Relaxed structures from a DFT study of an N dangling bond (backed by two Si) near the interface of Si3N4 on Si(001)

They can include metastable forms and reference structures, such as a clean host or a free molecule. Learned potentials proposed many of the starting structures, and made any amorphous part.

A reaction's end (H19N72Si163, charge +1), relaxed in r2SCAN:
254
Lattice="11.5491 0 0 0 11.5491 0 0.5542 0.4135 28.1478" pbc="T T T"
N 6.869 3.542 0.037
Si 6.562 8.948 0.026
N 11.406 5.06 0.072
N 6.554 10.638 0.115
H 0.188 5.988 0.31
N 4.036 3.94 0.46
N 4.151 0.224 0.568
Si 9.684 0.207 0.694
Si 9.921 4.654 0.948
Si 9.728 8.469 0.954
Si 2.479 3.467 1.137
Si 5.636 3.814 1.212
Si 2.547 11.519 1.238
H 10.431 1.535 1.305
Si 2.818 7.729 1.319
Si 5.639 11.411 1.404
Si 5.213 7.839 1.536
Si 2.132 5.672 2.345
Si 9.962 2.633 2.413
Si 9.774 6.433 2.4
Si 5.883 5.818 2.507
Si 9.635 10.184 2.517
Si 5.971 1.923 2.562
Si 2.174 9.64 2.575
Si 2.269 1.817 2.699
Si 5.708 9.681 2.924
Si 0.199 6.083 3.711
Si 7.983 2.161 3.758
Si 7.866 6.065 3.774
Si 0.123 9.908 3.778
Si 0.248 2.193 3.859
Si 3.968 5.782 3.892
Si 7.805 9.855 3.962
Si 4.141 1.938 4.063
Si 3.841 9.741 4.226
Si 7.933 4.104 5.133
Si 0.164 0.239 5.219
Si 7.894 0.265 5.25
Si 0.198 4.161 5.156
Si 0.169 7.948 5.156
Si 4.049 3.939 5.306
Si 3.949 7.708 5.324
Si 7.852 7.894 5.253
Si 4.003 0.129 5.498
Si 9.83 4.075 6.537
Si 9.809 0.19 6.622
Si 6.017 4.041 6.572
Si 2.082 4.054 6.592
Si 5.928 7.849 6.608
Si 2.026 7.863 6.624
Si 9.809 7.873 6.563
Si 2.018 0.215 6.704
Si 6.005 0.194 6.698
Si 9.812 2.164 7.931
Si 2.04 2.167 8
Si 5.978 2.157 7.99
Si 5.969 5.943 7.968
Si 2.059 5.954 7.979
Si 9.811 5.966 7.951
Si 2.068 9.779 7.988
Si 5.971 9.763 7.985
Si 9.805 9.777 7.966
Si 4.009 2.165 9.305
Si 7.908 2.16 9.328
Si 11.712 5.943 9.349
Si 4.013 5.97 9.3
Si 7.885 5.96 9.324
Si 4.019 9.784 9.317
Si 11.687 2.161 9.361
Si 7.882 9.748 9.351
Si 11.716 9.754 9.363
Si 4.017 0.195 10.603
Si 7.89 0.192 10.61
Si 11.715 0.184 10.634
Si 3.998 4.081 10.689
Si 7.879 4.076 10.724
Si 4.016 7.858 10.71
Si 11.715 4.071 10.752
Si 7.87 7.828 10.751
Si 11.726 7.826 10.757
Si 5.949 0.231 11.928
Si 2.103 0.211 11.963
Si 5.913 4.093 12.05
Si 9.797 11.678 11.972
Si 2.111 4.087 12.104
Si 9.796 4.079 12.099
Si 2.118 7.838 12.129
Si 5.917 7.837 12.111
Si 9.795 7.79 12.116
Si 5.881 2.133 13.317
Si 9.805 2.064 13.27
Si 2.072 9.862 13.335
Si 5.976 9.878 13.283
Si 2.145 2.108 13.357
Si 9.795 9.764 13.359
Si 2.14 5.937 13.608
Si 5.88 5.919 13.566
Si 9.801 5.924 13.6
Si 7.853 2.023 14.53
Si 11.726 2.026 14.595
Si 4.045 10.026 14.575
Si 7.862 9.742 14.68
Si 11.706 9.782 14.717
Si 4.025 2.196 14.793
Si 7.809 5.849 14.924
Si 11.762 5.929 14.991
Si 4.025 5.929 15.12
Si 7.849 11.722 15.925
Si 4.121 8.224 15.974
Si 11.641 11.728 16.022
Si 4.013 0.283 16.128
Si 7.87 3.745 16.076
Si 11.72 3.794 16.096
Si 7.769 7.869 16.147
Si 11.839 7.981 16.247
Si 3.997 3.807 16.573
H 9.611 9.791 17.134
Si 9.682 0.681 17.285
Si 9.8 3.154 17.279
Si 9.739 8.302 17.305
Si 2.359 8.68 17.396
Si 6.029 11.7 17.388
Si 1.992 11.787 17.399
Si 5.908 8.532 17.466
Si 6.175 3.218 17.639
Si 1.811 3.307 17.729
N 6.074 10.133 18.184
N 2.11 10.246 18.258
N 1.628 1.64 18.481
N 6.284 1.55 18.451
N 2.772 7.431 18.547
N 5.66 7.372 18.738
H 6.386 6.663 18.797
N 9.813 3.996 18.87
N 6.657 4.334 18.94
N 1.343 4.524 18.937
H 11.582 7.173 18.901
H 6.81 10.097 18.9
N 4.024 5.095 19.434
Si 4.184 6.829 19.4
N 11.129 9.889 19.442
Si 9.926 11.155 19.401
Si 1.355 7.327 19.537
Si 9.822 8.711 19.609
Si 8.233 4.065 19.663
Si 11.338 4.247 19.754
Si 1.243 10.145 19.788
Si 0.784 1.365 20.047
N 8.746 10.075 20.12
N 10.67 0.868 20.23
Si 6.423 1.683 20.209
Si 5.378 4.299 20.182
Si 2.477 4.888 20.259
H 10.049 1.653 20.394
N 1.632 8.729 20.548
N 7.832 2.616 20.608
N 5.111 2.702 20.693
N 0.512 2.924 20.656
N 1.752 6.328 20.815
N 1.592 11.531 20.804
H 4.008 10.239 20.862
N 9.3 7.758 20.984
H 6.127 8.65 21.044
N 8.397 5.046 21.08
N 4.167 7.169 21.179
N 10.958 5.065 21.267
N 5.999 0.559 21.5
Si 2.589 7.721 21.518
H 6.52 5.794 21.597
Si 8.35 9.211 21.59
N 5.79 5.095 21.665
Si 9.601 6.145 21.672
N 6.624 9.211 21.735
N 3.095 4.368 21.811
N 3.994 10.388 21.873
Si 11.253 3.484 22.04
Si 8.301 3.587 21.986
Si 4.888 1.793 22.144
Si 4.291 5.698 22.204
Si 2.659 11.466 22.215
Si 5.705 10.568 22.278
N 3.175 1.568 22.359
N 9.787 2.777 22.38
H 11.6 8.741 22.453
Si 2.506 3.099 22.828
H 11.028 11.573 22.789
N 11.313 7.966 23.04
N 2.421 8.065 23.106
N 0.82 3.03 23.217
N 8.967 9.534 23.226
N 9.292 6.41 23.41
N 7.991 3.804 23.703
N 8.224 0.938 23.848
N 5.443 2.032 23.808
Si 9.821 8.076 23.812
N 2.106 10.826 23.796
N 10.896 11.522 23.8
Si 9.104 2.41 23.895
N 4.22 5.938 23.912
Si 1.111 7.412 23.912
N 6.053 10.821 23.994
N 1.357 5.769 24.077
H 4.446 7.915 24.235
Si 9.232 11.076 24.16
Si 2.674 9.232 24.305
Si 6.588 0.88 24.427
N 3.079 3.518 24.373
H 0.588 5.256 24.494
Si 8.391 5.323 24.465
Si 2.826 5.193 24.733
N 4.307 8.814 24.69
Si 11.978 2.73 24.837
Si 0.808 11.525 24.752
N 7.044 6.297 24.881
Si 5.496 5.632 25.009
N 10.269 2.497 25.076
Si 4.468 2.792 25.059
N 1.418 8.399 25.316
Si 5.557 9.77 25.273
N 1.284 1.469 25.534
N 10.099 8.381 25.544
N 5.242 4.132 25.789
N 8.818 10.834 25.846
N 11.937 4.069 25.908
N 9.111 4.881 26.007
N 11.913 10.673 26.117
N 6.58 1.01 26.18
Si 10.297 3.712 26.245
Si 11.67 8.994 26.233
N 3.923 1.728 26.31
N 6.99 8.839 26.278
Si 8.826 9.219 26.338
Si 6.766 7.076 26.432
N 2.813 5.33 26.478
N 4.757 10.575 26.519
N 5.193 6.516 26.564
Si 2.303 1.715 26.929
Si 5.036 0.632 26.991
H 4.045 10.03 26.987
Si 7.994 11.926 27.01
Si 1.416 4.574 27.148
Si 4.441 5.061 27.06
H 10.229 3.261 27.638
Si 8.577 5.095 27.662
N 7.787 6.592 27.684
Si 12.053 11.003 27.78
N 9.053 1.288 27.903
N 2.049 3.179 27.939
H 2.987 8.327 28.038
N 11.627 9.211 28.012
N 2.031 11.879 27.995
H 7.735 2.985 28.111
H 8.384 7.318 28.068
N 8.855 9.012 28.056

A reaction's end (H19N72Si163, charge +1), relaxed in r2SCAN:
254
Lattice="11.5491 0 0 0 11.5491 0 0.5542 0.4135 28.1478" pbc="T T T"
Si 6.574 8.929 0.02
H 7.14 2.553 0.068
N 6.876 3.545 0.106
N 11.411 5.043 0.085
N 6.578 10.616 0.118
H 0.093 6.018 0.231
N 4.017 4.047 0.428
N 4.187 0.25 0.573
Si 9.719 0.455 0.793
Si 9.941 4.567 0.976
Si 9.725 8.466 0.962
Si 2.477 3.503 1.139
Si 5.615 4.101 1.088
Si 2.566 11.532 1.233
Si 2.795 7.734 1.322
Si 5.647 11.345 1.392
Si 5.188 7.861 1.527
H 5.426 2.892 2.068
Si 10.021 2.367 2.201
Si 2.112 5.677 2.35
Si 9.782 6.395 2.374
Si 9.636 10.204 2.477
Si 5.88 5.903 2.571
Si 2.164 9.649 2.574
Si 2.315 1.821 2.691
Si 6.091 1.64 2.806
Si 5.713 9.655 2.95
Si 0.182 6.057 3.716
Si 0.242 2.151 3.791
Si 8.138 2.174 3.767
Si 7.903 6.055 3.785
Si 0.1 9.884 3.767
Si 3.942 5.762 3.906
Si 7.834 9.84 3.951
Si 4.135 1.876 4.134
Si 3.829 9.718 4.23
Si 0.192 4.107 5.118
Si 7.935 4.091 5.144
Si 0.169 7.93 5.15
Si 0.173 0.221 5.195
Si 7.897 0.248 5.25
Si 4.061 3.915 5.319
Si 3.943 7.689 5.338
Si 7.857 7.888 5.258
Si 3.985 11.62 5.553
Si 9.842 4.06 6.531
Si 9.822 0.177 6.614
Si 2.067 4.022 6.575
Si 6.026 4.027 6.583
Si 2.015 7.84 6.629
Si 5.93 7.832 6.61
Si 9.816 7.86 6.566
Si 1.99 0.184 6.724
Si 6.011 0.175 6.71
Si 9.812 2.15 7.928
Si 9.818 5.95 7.949
Si 2.037 2.147 8.001
Si 5.978 2.14 7.997
Si 2.056 5.924 7.971
Si 5.972 5.93 7.975
Si 5.974 9.743 7.993
Si 2.059 9.751 8.001
Si 9.808 9.765 7.965
Si 4.006 2.15 9.307
Si 7.911 2.146 9.329
Si 7.892 5.945 9.323
Si 4.009 5.952 9.297
Si 4.018 9.767 9.319
Si 11.685 2.148 9.362
Si 11.714 5.926 9.35
Si 7.887 9.733 9.353
Si 11.711 9.735 9.374
Si 4.016 0.18 10.604
Si 7.891 0.178 10.611
Si 11.714 0.171 10.636
Si 3.997 4.066 10.69
Si 7.881 4.063 10.724
Si 4.015 7.84 10.71
Si 11.714 4.057 10.754
Si 7.874 7.813 10.752
Si 11.725 7.808 10.762
Si 5.949 0.219 11.928
Si 2.103 0.201 11.964
Si 5.914 4.082 12.05
Si 9.797 11.667 11.974
Si 2.11 4.076 12.106
Si 9.795 4.068 12.101
Si 2.119 7.826 12.131
Si 5.918 7.824 12.108
Si 9.795 7.776 12.121
Si 5.882 2.123 13.316
Si 9.805 2.054 13.271
Si 2.072 9.852 13.336
Si 5.977 9.867 13.281
Si 2.146 2.098 13.358
Si 9.796 9.754 13.36
Si 2.14 5.927 13.61
Si 5.881 5.909 13.566
Si 9.801 5.913 13.604
Si 7.853 2.015 14.53
Si 11.727 2.018 14.595
Si 4.046 10.02 14.574
Si 7.862 9.734 14.68
Si 11.706 9.776 14.719
Si 4.026 2.19 14.793
Si 7.809 5.842 14.925
Si 11.762 5.923 14.993
Si 4.026 5.924 15.12
Si 7.85 11.715 15.925
Si 4.122 8.22 15.974
Si 11.641 11.722 16.023
Si 4.015 0.277 16.128
Si 7.871 3.737 16.075
Si 11.721 3.788 16.095
Si 7.771 7.863 16.148
Si 11.838 7.976 16.25
Si 4 3.803 16.572
H 9.608 9.787 17.133
Si 9.682 0.677 17.286
Si 9.801 3.15 17.279
Si 9.739 8.299 17.31
Si 2.358 8.68 17.394
Si 6.03 11.696 17.389
Si 1.993 11.786 17.398
Si 5.91 8.53 17.465
Si 6.177 3.214 17.638
Si 1.814 3.307 17.726
N 6.075 10.13 18.184
N 2.11 10.246 18.258
N 6.286 1.548 18.452
N 1.631 1.64 18.479
N 2.772 7.433 18.545
N 5.662 7.371 18.736
H 6.384 6.657 18.79
N 9.814 3.998 18.867
N 6.66 4.335 18.937
N 1.345 4.527 18.931
H 11.583 7.177 18.903
H 6.81 10.093 18.902
N 4.027 5.099 19.43
Si 4.184 6.833 19.397
N 11.131 9.89 19.444
Si 9.928 11.156 19.403
Si 1.356 7.331 19.537
Si 9.822 8.713 19.614
Si 8.236 4.067 19.662
Si 11.341 4.25 19.749
Si 1.245 10.149 19.789
Si 0.787 1.367 20.044
N 8.748 10.078 20.125
N 10.674 0.871 20.227
Si 6.428 1.684 20.209
Si 5.382 4.301 20.177
Si 2.478 4.893 20.253
H 10.053 1.656 20.394
N 1.635 8.732 20.547
N 7.837 2.617 20.606
N 0.515 2.927 20.65
N 5.118 2.705 20.694
N 1.754 6.331 20.815
N 1.596 11.535 20.805
H 4.01 10.241 20.869
N 9.3 7.76 20.988
H 6.13 8.657 21.046
N 8.402 5.047 21.08
N 4.166 7.177 21.173
N 10.961 5.067 21.263
N 6.006 0.563 21.505
Si 2.588 7.727 21.52
H 6.526 5.799 21.588
Si 8.352 9.215 21.598
N 5.794 5.103 21.657
Si 9.605 6.148 21.674
N 6.626 9.215 21.741
N 3.1 4.372 21.803
N 3.997 10.395 21.88
Si 11.258 3.486 22.034
Si 8.309 3.586 21.983
Si 4.897 1.798 22.147
Si 4.293 5.706 22.188
Si 2.662 11.474 22.219
Si 5.708 10.573 22.284
N 3.184 1.574 22.358
N 9.794 2.775 22.375
H 11.594 8.77 22.462
Si 2.512 3.104 22.82
H 11.035 11.57 22.8
N 11.312 7.984 23.036
N 2.421 8.082 23.108
N 0.828 3.035 23.209
N 8.967 9.538 23.235
N 9.306 6.41 23.416
N 7.999 3.802 23.7
N 5.451 2.039 23.813
Si 9.826 8.083 23.82
N 2.109 10.844 23.803
N 10.903 11.521 23.81
N 8.232 0.938 23.856
Si 9.114 2.408 23.892
N 4.217 5.954 23.892
Si 1.107 7.436 23.914
N 6.057 10.827 24
N 1.347 5.789 24.053
H 4.442 7.932 24.239
Si 9.24 11.076 24.174
Si 2.674 9.25 24.306
Si 6.597 0.884 24.435
N 3.083 3.532 24.364
H 0.58 5.274 24.471
Si 8.4 5.318 24.463
Si 2.815 5.209 24.703
N 4.305 8.83 24.694
Si 11.99 2.742 24.829
Si 0.813 11.541 24.767
N 7.054 6.297 24.873
Si 5.498 5.65 24.981
N 10.283 2.499 25.067
Si 4.472 2.807 25.055
N 1.413 8.428 25.318
Si 5.559 9.779 25.28
N 1.302 1.49 25.534
N 10.112 8.391 25.549
N 5.233 4.16 25.779
N 11.942 4.085 25.892
N 8.83 10.835 25.862
N 9.104 4.868 26.011
N 11.911 10.713 26.143
N 6.592 1.01 26.186
Si 10.307 3.71 26.241
N 3.938 1.747 26.314
N 6.998 8.835 26.283
Si 11.677 9.034 26.252
Si 8.839 9.218 26.348
N 2.788 5.37 26.445
Si 6.771 7.072 26.421
N 5.182 6.552 26.526
N 4.767 10.585 26.531
Si 2.317 1.73 26.933
Si 5.051 0.648 26.989
Si 4.404 5.115 27.01
H 4.024 10.06 26.972
Si 8.016 11.937 27.025
Si 1.412 4.591 27.137
H 10.26 3.254 27.629
Si 8.608 5.074 27.677
N 7.755 6.548 27.698
Si 12.013 11.078 27.817
N 9.023 1.336 27.919
N 2.076 3.21 27.93
H 2.973 8.319 28.037
N 11.612 9.249 28.025
N 2.052 11.899 27.996
H 8.336 7.282 28.1
N 8.851 8.967 28.058

A reaction's end (H19N72Si163, charge +1), relaxed in r2SCAN:
254
Lattice="11.5491 0 0 0 11.5491 0 0.5542 0.4135 28.1478" pbc="T T T"
N 6.82 3.469 -0.002
Si 6.562 8.943 0.034
N 6.583 10.63 0.12
N 11.484 5.009 0.171
H 0.07 6.016 0.18
H 8.937 4.787 0.367
N 4.042 3.938 0.457
N 4.173 0.22 0.571
Si 9.726 0.429 0.772
Si 9.718 8.469 0.944
Si 2.498 3.452 1.164
Si 5.628 3.777 1.226
Si 2.565 11.501 1.236
Si 10.264 4.519 1.301
Si 2.827 7.709 1.332
Si 5.661 11.401 1.407
Si 5.222 7.823 1.543
Si 10.031 2.259 2.28
Si 2.164 5.654 2.369
Si 5.909 5.798 2.505
Si 9.812 6.442 2.451
Si 9.636 10.189 2.484
Si 6.014 1.897 2.582
Si 2.181 9.623 2.579
Si 2.306 1.784 2.711
Si 5.727 9.667 2.928
Si 8.05 2.153 3.746
Si 0.266 2.116 3.84
Si 7.887 6.032 3.792
Si 0.244 6.055 3.756
Si 0.117 9.868 3.768
Si 4.001 5.763 3.906
Si 7.832 9.837 3.956
Si 4.175 1.916 4.071
Si 3.856 9.723 4.225
Si 0.206 4.093 5.141
Si 7.951 4.067 5.139
Si 0.189 0.189 5.224
Si 7.912 0.253 5.239
Si 0.193 7.934 5.176
Si 4.07 3.915 5.313
Si 3.973 7.694 5.33
Si 7.869 7.879 5.252
Si 4.026 0.106 5.505
Si 9.847 4.048 6.538
Si 9.825 0.167 6.617
Si 2.089 4.019 6.583
Si 6.037 4.019 6.577
Si 2.05 7.841 6.634
Si 5.949 7.831 6.613
Si 9.823 7.851 6.568
Si 2.039 0.184 6.708
Si 6.03 0.174 6.699
Si 9.825 2.139 7.932
Si 2.054 2.14 8
Si 5.992 2.135 7.993
Si 2.07 5.923 7.973
Si 5.983 5.923 7.97
Si 9.826 5.942 7.951
Si 5.989 9.746 7.988
Si 2.089 9.757 7.998
Si 9.818 9.758 7.968
Si 4.022 2.146 9.306
Si 7.921 2.142 9.33
Si 4.023 5.949 9.296
Si 7.899 5.941 9.324
Si 11.725 5.925 9.349
Si 4.038 9.766 9.322
Si 11.7 2.142 9.361
Si 7.897 9.73 9.355
Si 11.73 9.736 9.364
Si 4.028 0.178 10.606
Si 7.9 0.176 10.614
Si 11.725 0.168 10.635
Si 4.008 4.063 10.689
Si 7.889 4.059 10.725
Si 4.027 7.837 10.71
Si 11.724 4.054 10.751
Si 7.881 7.811 10.752
Si 11.736 7.81 10.757
Si 5.958 0.218 11.931
Si 2.112 0.198 11.963
Si 5.922 4.08 12.05
Si 9.806 11.665 11.974
Si 2.119 4.075 12.103
Si 9.805 4.066 12.099
Si 2.128 7.825 12.128
Si 5.926 7.822 12.11
Si 9.805 7.777 12.117
Si 5.887 2.122 13.317
Si 9.811 2.053 13.271
Si 2.079 9.85 13.334
Si 5.98 9.866 13.283
Si 2.151 2.097 13.355
Si 9.8 9.753 13.361
Si 2.146 5.927 13.607
Si 5.886 5.907 13.566
Si 9.808 5.913 13.6
Si 7.858 2.015 14.53
Si 11.733 2.019 14.594
Si 4.049 10.019 14.576
Si 7.865 9.734 14.681
Si 11.712 9.777 14.716
Si 4.029 2.189 14.792
Si 7.814 5.842 14.923
Si 11.768 5.923 14.99
Si 4.029 5.924 15.12
Si 7.849 11.716 15.924
Si 4.121 8.219 15.978
Si 11.645 11.724 16.022
Si 4.013 0.278 16.129
Si 7.869 3.739 16.074
Si 11.721 3.789 16.093
Si 7.768 7.863 16.148
Si 11.842 7.977 16.247
Si 3.995 3.804 16.57
H 9.614 9.791 17.123
Si 9.684 0.681 17.279
Si 9.8 3.152 17.274
Si 9.74 8.302 17.299
Si 2.357 8.682 17.397
Si 6.027 11.698 17.387
Si 1.992 11.789 17.403
Si 5.908 8.53 17.469
Si 6.169 3.217 17.634
Si 1.809 3.308 17.728
N 6.075 10.132 18.185
N 2.111 10.248 18.263
N 1.626 1.643 18.485
N 6.277 1.551 18.45
N 2.767 7.437 18.552
N 5.658 7.375 18.745
H 6.377 6.657 18.796
N 9.811 3.996 18.866
N 6.65 4.338 18.934
N 1.337 4.525 18.936
H 11.576 7.179 18.902
H 6.817 10.098 18.896
N 4.018 5.103 19.437
Si 4.178 6.836 19.404
N 11.126 9.9 19.44
Si 9.925 11.167 19.395
Si 1.348 7.333 19.539
Si 9.818 8.724 19.598
Si 8.229 4.069 19.652
Si 11.334 4.249 19.753
Si 1.239 10.152 19.79
Si 0.78 1.372 20.05
N 8.741 10.088 20.109
N 10.665 0.879 20.23
Si 6.416 1.69 20.205
Si 5.374 4.307 20.179
Si 2.468 4.893 20.258
H 10.044 1.665 20.388
N 7.829 2.62 20.6
N 1.621 8.734 20.552
N 5.107 2.712 20.694
N 0.509 2.931 20.666
N 1.744 6.333 20.817
N 1.586 11.538 20.808
H 3.994 10.245 20.868
N 9.295 7.773 20.973
H 6.127 8.67 21.031
N 8.391 5.053 21.067
N 4.156 7.176 21.182
N 10.95 5.074 21.262
N 5.992 0.571 21.499
Si 2.578 7.727 21.523
H 6.5 5.814 21.593
Si 8.346 9.229 21.581
N 5.78 5.105 21.665
Si 9.591 6.159 21.652
N 6.62 9.225 21.73
N 3.082 4.372 21.811
N 3.986 10.399 21.878
Si 11.247 3.498 22.044
Si 8.296 3.592 21.972
Si 4.882 1.804 22.145
Si 4.274 5.701 22.197
Si 2.651 11.477 22.22
Si 5.699 10.581 22.275
N 3.167 1.579 22.361
N 9.781 2.791 22.385
H 11.597 8.739 22.43
Si 2.493 3.106 22.833
H 11.025 11.603 22.796
N 11.309 7.98 23.037
N 2.411 8.08 23.111
N 0.807 3.054 23.234
N 8.965 9.558 23.217
N 9.273 6.437 23.387
N 7.971 3.821 23.684
N 5.436 2.042 23.811
Si 9.815 8.101 23.801
N 2.097 10.847 23.805
N 10.891 11.551 23.807
N 8.22 0.956 23.857
Si 9.093 2.431 23.899
N 4.187 5.944 23.902
Si 1.1 7.435 23.921
N 6.05 10.837 23.988
N 1.334 5.79 24.094
H 4.444 7.948 24.204
Si 9.231 11.094 24.165
Si 2.666 9.252 24.306
Si 6.585 0.892 24.433
N 3.068 3.525 24.377
Si 8.353 5.357 24.406
H 0.558 5.283 24.501
Si 2.803 5.198 24.734
N 4.301 8.833 24.682
N 7.003 6.32 24.844
Si 0.8 11.55 24.765
Si 11.963 2.753 24.856
Si 5.462 5.64 24.989
N 10.25 2.535 25.091
Si 4.46 2.798 25.061
N 1.406 8.43 25.32
Si 5.548 9.794 25.266
N 1.278 1.496 25.548
N 10.095 8.393 25.533
N 5.238 4.143 25.784
N 8.822 10.84 25.849
N 11.917 4.09 25.946
N 9.079 4.915 25.957
N 11.891 10.714 26.135
N 6.582 1.009 26.185
Si 11.661 9.037 26.238
N 3.925 1.737 26.316
Si 10.271 3.749 26.26
N 6.974 8.864 26.256
Si 8.82 9.224 26.331
Si 6.702 7.126 26.381
N 2.803 5.322 26.481
N 5.149 6.532 26.532
N 4.748 10.587 26.516
Si 2.309 1.707 26.943
Si 5.041 0.639 26.995
H 4.026 10.049 26.976
Si 8.011 11.937 27.02
Si 4.434 5.066 27.059
Si 1.437 4.546 27.169
Si 8.345 5.065 27.487
N 7.681 6.586 27.646
H 10.117 3.388 27.668
Si 12.014 11.062 27.811
N 9.047 1.333 27.89
N 2.06 3.164 27.962
H 8.358 7.264 28.003
H 2.992 8.294 28.049
N 8.84 8.954 28.041
N 11.604 9.235 28.01
N 2.049 11.869 27.995
H 7.754 2.927 28.098
